Relaxed structures from a DFT study of these cases:
- Zr in place of one Ni atom 0.3 Å below the Ni/Si-terminated NiSi(111) surface; axes b < a < c
- Zr in place of one Ni atom 1.7 Å below the Ni/Si-terminated NiSi(111) surface; axes b < a < c
- Zr in place of one Ni atom 4.0 Å below the Ni/Si-terminated NiSi(111) surface; axes b < a < c

They can include metastable forms, forms that only their symmetry keeps from distorting, and reference structures, such as a clean host or a free molecule. Many lattices were held, and may come from another functional. Learned potentials proposed many of the starting structures, and made any amorphous part.

A slab (35 Ni, 40 Si and 1 Zr atoms), relaxed in rev-vdW-DF2 with the first 26 atoms held:
76
Lattice="10.154 0 0 -0.47 7.5943 0 0 0 24.3" pbc="T T F"
Si 8.977 0.833 5.5
Si 3.665 4.63 5.5
Ni 1.128 0.699 5.714
Ni 5.97 4.496 5.714
Si 5.958 2.223 5.849
Si 0.646 6.02 5.849
Si 3.379 1.497 5.925
Si 8.221 5.294 5.925
Ni 8.209 3.022 6.06
Ni 2.897 6.819 6.06
Si 0.36 2.887 6.274
Si 5.202 6.684 6.274
Ni 7.278 0.711 7.01
Ni 1.966 4.508 7.01
Ni 4.285 3.147 7.279
Ni 9.127 6.944 7.279
Si 1.049 0.97 8.015
Si 5.891 4.768 8.015
Ni 3.354 0.836 8.229
Ni 8.196 4.633 8.229
Si 5.605 1.635 8.44
Si 8.184 2.361 8.365
Si 0.293 5.432 8.44
Si 2.872 6.158 8.365
Ni 0.281 3.159 8.575
Ni 5.123 6.956 8.575
Si 2.59 3.026 8.775
Si 7.427 6.821 8.774
Ni 9.496 0.86 9.544
Ni 4.201 4.651 9.57
Ni 6.493 3.278 9.823
Ni 1.202 7.097 9.79
Si 3.264 1.142 10.523
Si 8.083 4.936 10.509
Ni 0.257 4.795 10.709
Ni 5.576 1.018 10.796
Si 0.231 2.527 10.859
Si 5.074 6.336 10.888
Si 7.806 1.773 11.029
Si 2.512 5.582 10.963
Ni 2.479 3.308 11.093
Ni 7.322 7.105 11.106
Si 9.636 6.965 11.257
Si 4.79 3.168 11.378
Ni 1.543 1.001 12.015
Ni 6.379 4.817 12.03
Ni 8.708 3.476 12.261
Ni 3.408 7.266 12.294
Si 0.195 5.111 12.984
Si 5.456 1.278 13.171
Ni 2.457 4.943 13.267
Ni 7.781 1.168 13.407
Si 10.001 1.915 13.385
Si 2.379 2.666 13.426
Si 7.204 6.5 13.434
Si 4.691 5.712 13.464
Ni 9.518 7.256 13.521
Ni 4.64 3.432 13.699
Si 7.009 3.411 13.783
Si 1.698 7.15 13.786
Ni 8.612 5.046 14.403
Ni 3.696 1.197 14.629
Ni 0.58 3.585 14.756
Ni 5.522 7.352 14.873
Ni 9.693 1.273 15.623
Si 2.103 5.176 15.624
Ni 4.475 5.099 15.682
Si 8.657 3.328 15.83
Si 9.464 6.573 15.825
Si 6.788 5.383 15.95
Si 1.716 2.028 16.001
Zr 6.228 2.272 16.024
Ni 1.395 7.377 15.99
Si 3.75 3.08 16.266
Si 3.685 7.2 16.322
Si 7.773 0.116 16.462

A slab (35 Ni, 40 Si and 1 Zr atoms), relaxed in rev-vdW-DF2 with the first 26 atoms held:
76
Lattice="10.154 0 0 -0.47 7.5943 0 0 0 24.3" pbc="T T F"
Si 8.977 0.833 5.5
Si 3.665 4.63 5.5
Ni 1.128 0.699 5.714
Ni 5.97 4.496 5.714
Si 5.958 2.223 5.849
Si 0.646 6.02 5.849
Si 3.379 1.497 5.925
Si 8.221 5.294 5.925
Ni 8.209 3.022 6.06
Ni 2.897 6.819 6.06
Si 0.36 2.887 6.274
Si 5.202 6.684 6.274
Ni 7.278 0.711 7.01
Ni 1.966 4.508 7.01
Ni 4.285 3.147 7.279
Ni 9.127 6.944 7.279
Si 1.049 0.97 8.015
Si 5.891 4.768 8.015
Ni 3.354 0.836 8.229
Ni 8.196 4.633 8.229
Si 5.605 1.635 8.44
Si 8.184 2.361 8.365
Si 0.293 5.432 8.44
Si 2.872 6.158 8.365
Ni 0.281 3.159 8.575
Ni 5.123 6.956 8.575
Si 2.589 3.024 8.771
Si 7.428 6.822 8.772
Ni 9.502 0.843 9.558
Ni 4.204 4.646 9.566
Ni 6.496 3.278 9.808
Ni 1.17 7.095 9.818
Si 3.241 1.135 10.526
Si 8.104 4.95 10.489
Ni 0.256 4.817 10.741
Ni 5.566 1.021 10.77
Si 0.237 2.52 10.873
Si 2.513 5.587 10.934
Si 5.052 6.357 10.862
Si 7.811 1.751 10.998
Ni 2.47 3.306 11.081
Ni 7.327 7.095 11.102
Si 4.779 3.157 11.358
Si 9.632 7.003 11.402
Ni 6.351 4.832 11.938
Ni 1.535 1.02 12.051
Ni 8.726 3.446 12.204
Ni 3.416 7.262 12.286
Si 0.133 5.097 13.035
Si 5.469 1.27 13.144
Ni 2.432 4.938 13.192
Ni 7.781 1.109 13.401
Si 2.398 2.67 13.433
Si 7.291 6.406 13.392
Si 10.006 1.956 13.499
Si 4.693 5.696 13.468
Si 6.969 3.399 13.576
Ni 4.63 3.424 13.674
Si 1.707 7.137 13.767
Ni 9.507 7.241 13.825
Ni 8.576 4.794 14.461
Ni 3.728 1.175 14.601
Ni 0.717 3.661 14.816
Ni 5.527 7.364 14.832
Si 2.33 5.176 15.526
Ni 4.623 5.09 15.724
Si 8.116 0.097 15.769
Ni 9.778 1.575 15.787
Zr 6.628 2.531 15.926
Si 6.899 5.402 15.954
Ni 1.438 7.372 15.956
Si 1.876 2.039 16.058
Si -0.089 5.7 16.092
Si 4.014 2.98 16.247
Si 3.737 7.196 16.303
Si 9.073 3.647 16.566

A slab (35 Ni, 40 Si and 1 Zr atoms), relaxed in rev-vdW-DF2 with the first 26 atoms held:
76
Lattice="10.154 0 0 -0.47 7.5943 0 0 0 24.3" pbc="T T F"
Si 8.977 0.833 5.5
Si 3.665 4.63 5.5
Ni 1.128 0.699 5.714
Ni 5.97 4.496 5.714
Si 5.958 2.223 5.849
Si 0.646 6.02 5.849
Si 3.379 1.497 5.925
Si 8.221 5.294 5.925
Ni 8.209 3.022 6.06
Ni 2.897 6.819 6.06
Si 0.36 2.887 6.274
Si 5.202 6.684 6.274
Ni 7.278 0.711 7.01
Ni 1.966 4.508 7.01
Ni 4.285 3.147 7.279
Ni 9.127 6.944 7.279
Si 1.049 0.97 8.015
Si 5.891 4.768 8.015
Ni 3.354 0.836 8.229
Ni 8.196 4.633 8.229
Si 5.605 1.635 8.44
Si 8.184 2.361 8.365
Si 0.293 5.432 8.44
Si 2.872 6.158 8.365
Ni 0.281 3.159 8.575
Ni 5.123 6.956 8.575
Si 2.584 3.023 8.781
Si 7.43 6.816 8.768
Ni 4.184 4.647 9.542
Ni 9.511 0.846 9.551
Ni 6.493 3.3 9.807
Ni 1.174 7.094 9.812
Si 3.228 1.144 10.525
Si 8.076 4.938 10.524
Ni 5.541 0.998 10.728
Ni 0.245 4.795 10.73
Si 7.805 1.762 10.905
Si 0.213 2.525 10.894
Si 2.497 5.576 10.94
Si 5.079 6.301 10.893
Ni 2.474 3.308 11.113
Ni 7.299 7.092 11.075
Si 4.794 3.198 11.323
Si 9.622 6.97 11.36
Ni 1.526 1.016 12.044
Ni 6.408 4.799 12.11
Ni 8.661 3.429 12.243
Ni 3.38 7.258 12.267
Si 5.419 1.304 13.04
Si 0.104 5.064 13.04
Ni 7.749 1.142 13.174
Ni 2.415 4.954 13.238
Si 4.659 5.728 13.44
Si 7.226 6.529 13.422
Si 9.983 1.919 13.457
Si 2.338 2.691 13.465
Ni 4.636 3.466 13.625
Ni 9.502 7.239 13.703
Si 1.669 7.124 13.771
Si 6.967 3.198 13.854
Ni 8.459 4.901 14.379
Ni 3.694 1.18 14.548
Ni 5.488 7.421 14.739
Ni 0.562 3.549 14.878
Si 2.106 5.223 15.589
Zr 8.471 1.239 15.741
Ni 4.502 5.244 15.694
Ni 1.293 7.438 15.946
Si 1.935 2.114 16.021
Si 4.189 3.073 16.018
Ni 6.622 3.627 16.016
Si 6.848 5.96 15.971
Si 9.416 6.306 16.083
Si 3.634 7.258 16.366
Si 5.798 1.386 16.533
Si 8.935 3.948 16.474

A slab (35 Ni, 40 Si and 1 Zr atoms), relaxed in rev-vdW-DF2 with the first 26 atoms held:
76
Lattice="10.154 0 0 -0.47 7.5943 0 0 0 24.3" pbc="T T F"
Si 8.977 0.833 5.5
Si 3.665 4.63 5.5
Ni 1.128 0.699 5.714
Ni 5.97 4.496 5.714
Si 5.958 2.223 5.849
Si 0.646 6.02 5.849
Si 3.379 1.497 5.925
Si 8.221 5.294 5.925
Ni 8.209 3.022 6.06
Ni 2.897 6.819 6.06
Si 0.36 2.887 6.274
Si 5.202 6.684 6.274
Ni 7.278 0.711 7.01
Ni 1.966 4.508 7.01
Ni 4.285 3.147 7.279
Ni 9.127 6.944 7.279
Si 1.049 0.97 8.015
Si 5.891 4.768 8.015
Ni 3.354 0.836 8.229
Ni 8.196 4.633 8.229
Si 5.605 1.635 8.44
Si 8.184 2.361 8.365
Si 0.293 5.432 8.44
Si 2.872 6.158 8.365
Ni 0.281 3.159 8.575
Ni 5.123 6.956 8.575
Si 2.587 3.025 8.778
Si 7.429 6.819 8.793
Ni 9.498 0.86 9.542
Ni 4.197 4.654 9.551
Ni 6.511 3.292 9.813
Ni 1.194 7.093 9.791
Si 3.24 1.138 10.53
Si 8.095 4.925 10.527
Ni 5.558 1.009 10.735
Ni 0.267 4.779 10.735
Si 0.219 2.51 10.912
Si 2.515 5.584 10.941
Si 5.063 6.338 10.885
Si 7.807 1.765 11.009
Ni 2.473 3.302 11.098
Ni 7.322 7.097 11.13
Si 4.794 3.182 11.307
Si 9.637 6.954 11.253
Ni 6.38 4.837 12.044
Ni 1.544 1.014 12.054
Ni 8.699 3.463 12.296
Ni 3.377 7.26 12.299
Si 5.473 1.298 13.058
Si 0.131 5.068 13.063
Ni 2.419 4.937 13.208
Ni 7.779 1.179 13.372
Si 2.407 2.667 13.447
Si 10.003 1.946 13.528
Si 4.684 5.757 13.465
Si 7.291 6.477 13.48
Ni 9.52 7.258 13.487
Ni 4.666 3.49 13.572
Si 6.993 3.402 13.801
Si 1.654 7.132 13.852
Ni 3.769 1.175 14.551
Ni 8.636 4.98 14.607
Ni 5.556 7.414 14.829
Ni 0.728 3.56 14.93
Si 2.382 5.118 15.549
Si 7.088 1.635 15.69
Ni 4.671 5.195 15.717
Zr 9.417 0.357 15.905
Si 4.507 2.947 15.933
Si 2.036 1.954 16.033
Ni 6.686 3.776 15.992
Si 6.978 5.992 16.138
Ni 1.52 7.27 16.093
Si 3.772 7.195 16.291
Si 8.978 3.319 16.427
Si 0.005 5.441 16.422

A slab (35 Ni, 40 Si and 1 Zr atoms), relaxed in rev-vdW-DF2 with the first 26 atoms held:
76
Lattice="10.154 0 0 -0.47 7.5943 0 0 0 24.3" pbc="T T F"
Si 8.977 0.833 5.5
Si 3.665 4.63 5.5
Ni 1.128 0.699 5.714
Ni 5.97 4.496 5.714
Si 5.958 2.223 5.849
Si 0.646 6.02 5.849
Si 3.379 1.497 5.925
Si 8.221 5.294 5.925
Ni 8.209 3.022 6.06
Ni 2.897 6.819 6.06
Si 0.36 2.887 6.274
Si 5.202 6.684 6.274
Ni 7.278 0.711 7.01
Ni 1.966 4.508 7.01
Ni 4.285 3.147 7.279
Ni 9.127 6.944 7.279
Si 1.049 0.97 8.015
Si 5.891 4.768 8.015
Ni 3.354 0.836 8.229
Ni 8.196 4.633 8.229
Si 5.605 1.635 8.44
Si 8.184 2.361 8.365
Si 0.293 5.432 8.44
Si 2.872 6.158 8.365
Ni 0.281 3.159 8.575
Ni 5.123 6.956 8.575
Si 2.589 3.025 8.795
Si 7.426 6.817 8.754
Ni 9.51 0.854 9.546
Ni 4.19 4.65 9.566
Ni 6.493 3.299 9.802
Ni 1.18 7.086 9.801
Si 3.245 1.114 10.538
Si 8.083 4.939 10.511
Ni 5.562 0.999 10.728
Ni 0.247 4.807 10.748
Si 7.817 1.778 10.936
Si 0.241 2.528 10.87
Si 5.045 6.325 10.908
Si 2.496 5.575 10.986
Ni 2.485 3.295 11.136
Ni 7.304 7.103 11.051
Si 4.792 3.167 11.337
Si 9.627 6.988 11.324
Ni 1.544 1.014 12.035
Ni 6.364 4.797 12.026
Ni 8.698 3.462 12.247
Ni 3.392 7.234 12.343
Si 5.488 1.273 13.016
Si 0.139 5.092 13.051
Ni 7.814 1.154 13.227
Ni 2.429 4.911 13.297
Si 7.348 6.454 13.306
Si 10.022 1.956 13.419
Si 2.459 2.601 13.521
Si 4.666 5.715 13.543
Ni 9.556 7.265 13.633
Ni 4.66 3.425 13.682
Si 6.995 3.317 13.752
Si 1.687 7.175 13.824
Ni 8.553 4.954 14.492
Ni 5.776 7.348 14.682
Ni 0.592 3.628 14.841
Zr 4.125 0.956 15.322
Si 7.352 1.455 15.63
Si 2.054 5.239 15.627
Ni 9.676 1.412 15.65
Si 1.782 2.043 15.894
Ni 6.349 3.585 15.886
Ni 4.474 5.615 15.963
Si 6.832 5.81 15.986
Si 9.026 6.786 15.991
Ni 1.075 7.35 16.036
Si 4.069 3.473 16.103
Si 8.734 3.433 16.239
Si 2.915 6.753 17.284

A slab (35 Ni, 40 Si and 1 Zr atoms), relaxed in rev-vdW-DF2 with the first 26 atoms held:
76
Lattice="10.154 0 0 -0.47 7.5943 0 0 0 24.3" pbc="T T F"
Si 8.977 0.833 5.5
Si 3.665 4.63 5.5
Ni 1.128 0.699 5.714
Ni 5.97 4.496 5.714
Si 5.958 2.223 5.849
Si 0.646 6.02 5.849
Si 3.379 1.497 5.925
Si 8.221 5.294 5.925
Ni 8.209 3.022 6.06
Ni 2.897 6.819 6.06
Si 0.36 2.887 6.274
Si 5.202 6.684 6.274
Ni 7.278 0.711 7.01
Ni 1.966 4.508 7.01
Ni 4.285 3.147 7.279
Ni 9.127 6.944 7.279
Si 1.049 0.97 8.015
Si 5.891 4.768 8.015
Ni 3.354 0.836 8.229
Ni 8.196 4.633 8.229
Si 5.605 1.635 8.44
Si 8.184 2.361 8.365
Si 0.293 5.432 8.44
Si 2.872 6.158 8.365
Ni 0.281 3.159 8.575
Ni 5.123 6.956 8.575
Si 7.426 6.814 8.734
Si 2.588 3.027 8.809
Ni 9.513 0.865 9.55
Ni 4.187 4.645 9.564
Ni 6.5 3.288 9.803
Ni 1.192 7.089 9.81
Si 3.247 1.13 10.534
Si 8.1 4.932 10.503
Ni 5.563 1.006 10.746
Ni 0.255 4.812 10.754
Si 0.242 2.544 10.871
Si 5.059 6.327 10.884
Si 7.813 1.783 10.976
Si 2.496 5.565 11.016
Ni 7.311 7.114 11.001
Ni 2.5 3.302 11.171
Si 4.801 3.158 11.343
Si 9.626 6.988 11.31
Ni 1.538 1.039 12.042
Ni 6.392 4.77 12.006
Ni 8.697 3.464 12.27
Ni 3.38 7.253 12.314
Si 5.471 1.254 13.081
Si 0.182 5.102 13.062
Si 7.34 6.487 13.219
Ni 7.818 1.182 13.297
Si 10.02 1.968 13.438
Ni 2.482 4.949 13.408
Si 4.734 5.722 13.392
Si 2.414 2.622 13.579
Ni 9.522 7.272 13.595
Ni 4.621 3.415 13.664
Si 6.96 3.297 13.808
Si 1.65 7.168 13.783
Ni 8.501 4.99 14.403
Ni 5.808 7.276 14.658
Ni 0.541 3.663 14.879
Zr 4.015 0.831 15.359
Ni 9.52 1.417 15.625
Ni 4.382 5.506 15.642
Si 7.225 1.375 15.831
Si 2.027 5.415 15.761
Ni 6.084 3.391 15.905
Si 8.943 6.755 15.915
Ni 0.926 7.39 15.91
Si 1.658 2.032 15.966
Si 3.778 3.437 16.02
Si 8.503 3.447 16.152
Si 6.834 5.527 16.152
Si 5.437 7.216 17.069

A slab (35 Ni, 40 Si and 1 Zr atoms), relaxed in rev-vdW-DF2 with the first 26 atoms held:
76
Lattice="10.154 0 0 -0.47 7.5943 0 0 0 24.3" pbc="T T F"
Si 8.977 0.833 5.5
Si 3.665 4.63 5.5
Ni 1.128 0.699 5.714
Ni 5.97 4.496 5.714
Si 5.958 2.223 5.849
Si 0.646 6.02 5.849
Si 3.379 1.497 5.925
Si 8.221 5.294 5.925
Ni 8.209 3.022 6.06
Ni 2.897 6.819 6.06
Si 0.36 2.887 6.274
Si 5.202 6.684 6.274
Ni 7.278 0.711 7.01
Ni 1.966 4.508 7.01
Ni 4.285 3.147 7.279
Ni 9.127 6.944 7.279
Si 1.049 0.97 8.015
Si 5.891 4.768 8.015
Ni 3.354 0.836 8.229
Ni 8.196 4.633 8.229
Si 5.605 1.635 8.44
Si 8.184 2.361 8.365
Si 0.293 5.432 8.44
Si 2.872 6.158 8.365
Ni 0.281 3.159 8.575
Ni 5.123 6.956 8.575
Si 2.584 3.033 8.77
Si 7.424 6.819 8.768
Ni 9.516 0.838 9.536
Ni 4.193 4.657 9.569
Ni 1.156 7.08 9.814
Ni 6.532 3.272 9.859
Si 3.231 1.157 10.504
Si 8.048 4.979 10.452
Ni 5.547 1.035 10.739
Ni 0.189 4.817 10.82
Si 7.836 1.684 10.946
Si 4.981 6.396 10.856
Si 0.143 2.533 10.97
Si 2.478 5.602 10.979
Ni 2.436 3.32 11.075
Ni 7.29 7.071 11.081
Si 4.77 3.176 11.336
Si 9.612 7 11.355
Ni 6.233 4.908 11.941
Ni 1.578 1.006 12.032
Ni 3.414 7.346 12.281
Zr 8.31 3.547 12.727
Si 5.607 1.356 13.122
Si 0.294 5.168 13.151
Ni 7.836 0.99 13.326
Ni 2.549 4.949 13.258
Si 2.481 2.677 13.399
Si 7.308 6.363 13.437
Si -0.021 1.868 13.493
Si 4.708 5.835 13.471
Ni 4.726 3.487 13.618
Ni 9.62 7.254 13.665
Si 1.777 7.15 13.814
Ni 3.844 1.218 14.57
Si 6.634 4.038 14.73
Ni 0.729 3.626 14.848
Ni 8.72 5.179 14.771
Ni 5.678 7.392 14.913
Si 7.594 1.447 15.643
Si 2.311 5.19 15.634
Ni 4.733 5.148 15.685
Ni 9.977 1.462 15.792
Si 2.097 2.15 15.98
Ni 1.5 7.454 16.007
Si 4.495 2.907 16.083
Si 9.411 6.868 16.094
Si 8.94 3.464 16.278
Si 3.77 7.179 16.265
Si 6.984 5.938 16.426
Ni 6.675 3.418 16.794

A slab (35 Ni, 40 Si and 1 Zr atoms), relaxed in rev-vdW-DF2 with the first 26 atoms held:
76
Lattice="10.154 0 0 -0.47 7.5943 0 0 0 24.3" pbc="T T F"
Si 8.977 0.833 5.5
Si 3.665 4.63 5.5
Ni 1.128 0.699 5.714
Ni 5.97 4.496 5.714
Si 5.958 2.223 5.849
Si 0.646 6.02 5.849
Si 3.379 1.497 5.925
Si 8.221 5.294 5.925
Ni 8.209 3.022 6.06
Ni 2.897 6.819 6.06
Si 0.36 2.887 6.274
Si 5.202 6.684 6.274
Ni 7.278 0.711 7.01
Ni 1.966 4.508 7.01
Ni 4.285 3.147 7.279
Ni 9.127 6.944 7.279
Si 1.049 0.97 8.015
Si 5.891 4.768 8.015
Ni 3.354 0.836 8.229
Ni 8.196 4.633 8.229
Si 5.605 1.635 8.44
Si 8.184 2.361 8.365
Si 0.293 5.432 8.44
Si 2.872 6.158 8.365
Ni 0.281 3.159 8.575
Ni 5.123 6.956 8.575
Si 2.586 3.033 8.783
Si 7.419 6.85 8.772
Ni 9.509 0.836 9.549
Ni 4.198 4.653 9.569
Ni 1.174 7.075 9.822
Ni 6.544 3.289 9.867
Si 8.017 5.046 10.391
Si 3.232 1.131 10.521
Ni 5.555 1.021 10.742
Ni 0.249 4.836 10.787
Si 0.211 2.513 10.907
Si 5.005 6.37 10.876
Si 7.847 1.759 11.022
Si 2.495 5.572 11.003
Ni 2.469 3.302 11.113
Ni 7.291 7.117 11.122
Si 4.786 3.163 11.329
Si 9.608 6.964 11.349
Ni 1.547 0.986 12.048
Ni 6.266 4.87 12.006
Ni 3.372 7.292 12.296
Zr 8.625 3.794 12.583
Si 5.42 1.274 13.081
Si 0.417 5.262 13.275
Ni 7.708 1.143 13.403
Si 2.372 2.657 13.449
Ni 2.595 4.96 13.383
Si -0.101 1.848 13.534
Si 4.731 5.784 13.45
Si 7.273 6.409 13.477
Ni 4.568 3.438 13.616
Ni 9.501 7.229 13.661
Si 1.73 7.214 13.878
Si 6.716 3.243 14.164
Ni 3.758 1.182 14.632
Ni 0.671 3.614 14.869
Ni 8.61 5.096 14.933
Ni 5.598 7.397 14.885
Ni 4.577 5.138 15.647
Si 2.19 5.202 15.742
Si 7.605 1.307 15.794
Ni 9.973 1.382 15.832
Si 4.492 2.917 16.041
Si 2.061 2.169 16.067
Si 6.791 5.9 16.112
Si 9.529 6.779 16.081
Ni 1.507 7.481 16.098
Ni 6.68 3.598 16.325
Si 3.742 7.17 16.315
Si 8.982 3.345 16.359

A slab (35 Ni, 40 Si and 1 Zr atoms), relaxed in rev-vdW-DF2 with the first 26 atoms held:
76
Lattice="10.154 0 0 -0.47 7.5943 0 0 0 24.3" pbc="T T F"
Si 8.977 0.833 5.5
Si 3.665 4.63 5.5
Ni 1.128 0.699 5.714
Ni 5.97 4.496 5.714
Si 5.958 2.223 5.849
Si 0.646 6.02 5.849
Si 3.379 1.497 5.925
Si 8.221 5.294 5.925
Ni 8.209 3.022 6.06
Ni 2.897 6.819 6.06
Si 0.36 2.887 6.274
Si 5.202 6.684 6.274
Ni 7.278 0.711 7.01
Ni 1.966 4.508 7.01
Ni 4.285 3.147 7.279
Ni 9.127 6.944 7.279
Si 1.049 0.97 8.015
Si 5.891 4.768 8.015
Ni 3.354 0.836 8.229
Ni 8.196 4.633 8.229
Si 5.605 1.635 8.44
Si 8.184 2.361 8.365
Si 0.293 5.432 8.44
Si 2.872 6.158 8.365
Ni 0.281 3.159 8.575
Ni 5.123 6.956 8.575
Si 2.582 3.033 8.777
Si 7.433 6.821 8.772
Ni 9.522 0.858 9.575
Ni 4.196 4.642 9.561
Ni 6.539 3.278 9.846
Ni 1.142 7.073 9.829
Si 3.198 1.151 10.501
Si 8.095 4.949 10.473
Ni 5.514 1.012 10.63
Si 5.002 6.375 10.828
Ni 0.204 4.827 10.9
Si 7.841 1.72 10.973
Si 0.134 2.553 11.029
Si 2.491 5.59 10.962
Ni 2.458 3.314 11.099
Ni 7.309 7.08 11.06
Si 4.798 3.196 11.346
Si 9.623 7.021 11.419
Ni 6.28 4.901 11.898
Ni 1.592 1.02 12.076
Ni 3.418 7.295 12.266
Si 5.58 1.236 12.855
Zr 8.233 3.569 12.894
Si 0.293 5.175 13.236
Ni 7.882 0.929 13.276
Ni 2.556 4.954 13.257
Si 2.617 2.68 13.409
Si 4.751 5.746 13.427
Si 7.394 6.244 13.421
Si 0.034 1.913 13.553
Ni 4.949 3.447 13.648
Ni 9.643 7.285 13.784
Si 1.833 7.201 13.877
Ni 4.027 1.246 14.55
Ni 5.705 7.411 14.731
Si 6.581 2.051 14.873
Ni 0.915 3.617 14.901
Ni 8.855 5.16 14.961
Si 8.449 0.449 15.537
Si 2.488 5.276 15.617
Ni 4.825 5.284 15.68
Ni 0.266 1.37 15.956
Si 2.427 2.235 16.035
Si 9.01 3.129 16.024
Ni 6.882 3.841 16.017
Si 4.656 3.129 16.131
Si 6.98 6.017 16.138
Si -0.047 6.599 16.146
Ni 1.905 7.564 16.095
Si 4.077 7.285 16.379
